Relaxed surfaces of PdH (Pbam)

Miller indices refer to the conventional cell with roughly a = 8.5 Å, b = 6.0 Å, c = 3.0 Å. A slab's termination, or an adsorbate's site, needn't be the most stable one. Unless it was free, the lattice is the bulk crystal's, which may come from another functional.

A (201) slab (40 H and 40 Pd atoms), relaxed in r2SCAN:
80
Lattice="6.0483 0 0 0 10.2508 0 0 0 25.1404" pbc="T T F"
H 1.658 0.908 7.328
H 5.859 1.834 7.261
H 4.686 4.38 7.305
H 1.366 6.033 7.328
H 3.214 6.959 7.261
H 4.386 9.505 7.305
H 2.774 3.405 7.37
H 0.25 8.531 7.37
Pd 6.02 0.055 7.7
Pd 3.053 5.18 7.7
Pd 4.371 2.629 7.775
Pd 4.702 7.755 7.775
Pd 1.326 2.574 7.87
Pd 1.698 7.699 7.87
Pd 2.971 0.004 7.997
Pd 0.053 5.129 7.997
H 5.908 0.054 9.526
H 3.164 5.179 9.526
H 4.58 2.606 9.57
H 4.493 7.731 9.57
Pd 2.969 3.436 10.136
Pd 0.056 8.561 10.136
Pd 1.354 0.913 10.183
Pd 4.439 0.86 10.179
Pd 6.009 3.417 10.235
Pd 1.67 6.039 10.183
Pd 4.633 5.985 10.179
Pd 3.063 8.542 10.235
H 2.847 1.661 10.707
H 0.177 6.787 10.707
H 1.374 4.369 10.759
H 1.65 9.494 10.759
H 4.638 0.871 11.995
H 3.213 3.537 11.952
H 4.435 5.996 11.995
H 5.86 8.662 11.952
Pd 0 1.757 12.57
Pd 3.024 1.757 12.57
Pd 4.675 4.278 12.568
Pd 1.651 4.361 12.573
Pd 0 6.882 12.57
Pd 3.024 6.882 12.57
Pd 4.397 9.404 12.568
Pd 1.373 9.487 12.573
H 1.411 2.643 13.145
H 1.614 7.769 13.145
H 0.189 5.103 13.188
H 2.836 10.228 13.188
H 3.201 1.853 14.434
H 4.398 4.271 14.382
H 5.871 6.978 14.434
H 4.675 9.396 14.382
Pd 0.039 0.097 14.905
Pd 2.985 5.223 14.905
Pd 3.08 0.078 15.004
Pd 4.694 2.601 14.957
Pd 1.609 2.655 14.962
Pd 5.993 5.204 15.004
Pd 4.378 7.726 14.957
Pd 1.415 7.78 14.962
H 1.469 0.908 15.57
H 0.14 3.46 15.615
H 1.556 6.034 15.57
H 2.884 8.586 15.615
Pd 3.077 3.51 17.143
Pd 5.995 8.636 17.143
Pd 4.722 0.94 17.27
Pd 4.35 6.066 17.27
Pd 1.677 0.885 17.366
Pd 0.029 3.459 17.441
Pd 1.347 6.01 17.366
Pd 2.995 8.585 17.441
H 3.274 0.109 17.771
H 4.39 2.606 17.813
H 1.662 4.26 17.835
H 5.798 5.234 17.771
H 4.682 7.732 17.813
H 1.362 9.385 17.835
H 0.19 1.68 17.879
H 2.834 6.806 17.879

A (110) slab (48 H and 48 Pd atoms), relaxed in r2SCAN with the first 38 atoms held:
96
Lattice="2.938 0 0 0 20.701 0 0 0 29.0047" pbc="T T F"
H 1.469 5.973 12.048
H 1.469 16.323 12.048
H 0 3.358 12.185
H 0 13.708 12.185
H 1.469 1.034 12.377
H 1.469 11.384 12.377
Pd 1.469 7.699 12.711
Pd 1.469 18.049 12.711
Pd 0 0 12.872
Pd 0 5.175 12.872
Pd 0 10.35 12.872
Pd 0 15.526 12.872
Pd 1.469 2.652 13.032
Pd 1.469 13.002 13.032
H 1.469 9.317 13.367
H 1.469 19.667 13.367
H 0 6.993 13.559
H 0 17.343 13.559
H 1.469 4.378 13.696
H 1.469 14.728 13.696
H 0 0.075 14.813
H 0 10.426 14.813
Pd 1.469 9.398 15.214
Pd 1.469 19.749 15.214
Pd 0 1.767 15.326
Pd 0 6.942 15.326
Pd 0 12.118 15.326
Pd 0 17.293 15.326
Pd 1.469 4.487 15.438
Pd 1.469 14.837 15.438
H 0 3.459 15.839
H 0 13.81 15.839
H 1.469 9.507 16.956
H 1.469 19.857 16.956
H 0 6.892 17.093
H 0 17.243 17.093
H 1.469 4.568 17.285
H 1.469 14.919 17.285
H 1.469 2.535 7.249
H 0 20.511 7.426
H 1.469 5.918 7.476
H 1.469 7.941 7.501
H 0 10.246 7.494
H 0 13.781 7.45
H 1.469 16.165 7.512
H 1.469 18.222 7.512
Pd 0 6.914 7.914
Pd 0 17.19 7.935
Pd 0 1.701 8.009
Pd 1.469 4.236 7.971
Pd 0 12.088 8.087
Pd 1.469 14.545 8.129
Pd 1.469 9.53 8.233
Pd 1.469 19.829 8.191
H 0 3.478 8.641
H 1.469 11.303 8.734
H 1.469 0.865 8.754
H 0 6.856 9.822
H 0 17.191 9.832
Pd 1.469 5.895 10.301
Pd 1.469 16.238 10.327
Pd 0 18.89 10.441
Pd 1.469 0.933 10.545
Pd 0 3.419 10.464
Pd 0 8.547 10.458
Pd 0 13.764 10.455
Pd 1.469 11.302 10.552
H 0 10.256 10.934
H 0 20.592 10.934
Pd 1.469 0.919 17.615
Pd 1.469 11.277 17.624
Pd 0 3.531 17.791
Pd 0 8.71 17.767
Pd 0 13.882 17.78
Pd 0 19.068 17.78
Pd 1.469 6.188 17.909
Pd 1.469 16.538 17.912
H 1.469 2.555 18.387
H 1.469 12.902 18.39
H 0 0.222 18.468
H 0 10.583 18.495
H 1.469 7.918 18.623
H 1.469 18.276 18.637
Pd 0 5.235 20.133
Pd 0 10.427 20.144
Pd 0 15.551 20.138
Pd 0 0.045 20.201
Pd 1.469 2.603 20.204
Pd 1.469 12.912 20.157
Pd 1.469 7.915 20.317
Pd 1.469 18.21 20.323
H 0 3.557 20.688
H 0 6.919 20.731
H 0 13.844 20.665
H 1.469 0.885 20.844
H 0 17.212 20.753

A (101) slab (32 H and 32 Pd atoms), relaxed in r2SCAN with the first 24 atoms held:
64
Lattice="6.0483 0 0 0 8.8984 0 0 0 25.355" pbc="T T F"
Pd 0 0 10.927
Pd 3.024 0 10.927
H 1.619 1.013 11.282
H 3.227 5.514 11.3
Pd 4.704 6.392 11.607
Pd 1.68 6.471 11.634
H 0.203 7.348 11.941
H 4.644 2.951 11.959
Pd 0 3.964 12.314
Pd 3.024 3.964 12.314
H 5.846 0.58 12.687
H 1.405 4.978 12.668
Pd 1.344 1.537 13.021
Pd 4.369 1.458 12.993
H 2.822 2.414 13.328
H 4.429 6.915 13.346
Pd 0 7.928 13.701
Pd 3.024 7.928 13.701
H 1.619 0.043 14.055
H 3.227 4.544 14.073
Pd 4.704 5.422 14.38
Pd 1.68 5.501 14.408
H 4.644 1.981 14.733
H 0.203 6.378 14.715
H 2.925 2.305 7.223
H 6.015 2.391 7.172
Pd 1.436 3.322 7.69
Pd 4.479 3.282 7.666
H 4.327 0.11 7.939
H 2.995 4.313 7.853
H 5.964 4.358 7.912
Pd 6.006 0.875 8.148
H 0.126 7.985 8.171
Pd 2.914 0.983 8.386
H 3.059 6.553 8.556
Pd 4.585 7.418 8.834
Pd 1.591 7.483 8.959
Pd 3.005 5 9.49
Pd 5.941 4.909 9.589
H 1.265 5.921 9.8
H 5.915 1.509 9.854
Pd 1.365 2.491 10.292
Pd 4.441 2.467 10.27
H 2.889 3.42 10.477
H 4.481 7.928 10.576
Pd 0.022 3.035 14.96
Pd 3.052 3.006 15.066
H 1.46 3.976 15.441
H 5.854 8.468 15.591
Pd 1.39 0.503 15.816
Pd 4.388 0.488 15.825
H 2.83 1.406 16.172
Pd 3.086 6.932 16.314
Pd 0.092 6.922 16.506
H 1.681 7.86 16.76
Pd 4.729 4.576 17.057
Pd 1.733 4.574 17.157
H 4.464 6.321 17.166
H 4.642 1.209 17.513
Pd 0.026 2.215 17.528
H 0.218 5.401 17.504
Pd 3.139 2.248 17.729
H 3.326 4.04 17.934
H 1.517 2.98 18.059

A (010) slab (16 H and 16 Pd atoms), relaxed in r2SCAN:
32
Lattice="2.938 0 0 0 8.3994 0 0 0 26.7121" pbc="T T F"
H 0 5.081 7.538
H 1.469 7.86 7.633
Pd 1.469 6.124 7.68
Pd 0 8.378 8.656
H 1.469 0.951 9.028
Pd 0 4.216 9.099
H 0 2.566 9.515
Pd 1.469 6.359 10.347
H 0 7.414 10.328
Pd 1.469 2 10.389
H 1.469 3.161 11.82
H 1.469 5.439 11.812
Pd 0 8.396 11.834
Pd 0 4.271 11.905
H 0 1.159 13.133
Pd 1.469 6.405 13.336
Pd 1.469 2.205 13.376
H 0 5.359 13.579
Pd 0 0.072 14.807
H 1.469 1.239 14.9
Pd 0 4.196 14.878
H 1.469 7.361 14.892
Pd 1.469 6.2 16.323
Pd 1.469 2.16 16.365
H 0 3.214 16.384
H 0 6.765 17.197
Pd 0 0.017 17.613
H 1.469 5.15 17.684
Pd 0 4.178 18.056
Pd 1.469 1.924 19.032
H 1.469 3.661 19.079
H 0 0.881 19.174
